Relaxed surfaces of SbTaMo2 (P4/nmm)

Miller indices refer to the conventional cell with roughly a = 3.2 Å, c = 13.5 Å. A slab's termination, or an adsorbate's site, needn't be the most stable one. Unless it was free, the lattice is the bulk crystal's, which may come from another functional.

A (001) slab (4 Mo, 2 Sb and 2 Ta atoms), relaxed in r2SCAN:
8
Lattice="3.2477 0 0 0 3.2477 0 0 0 26.2525" pbc="T T F"
Sb 2.436 2.436 7.358
Ta 0.812 0.812 9.308
Mo 2.436 2.436 10.81
Mo 0.812 0.812 12.341
Mo 2.436 2.436 13.911
Mo 0.812 0.812 15.442
Ta 2.436 2.436 16.944
Sb 0.812 0.812 18.894
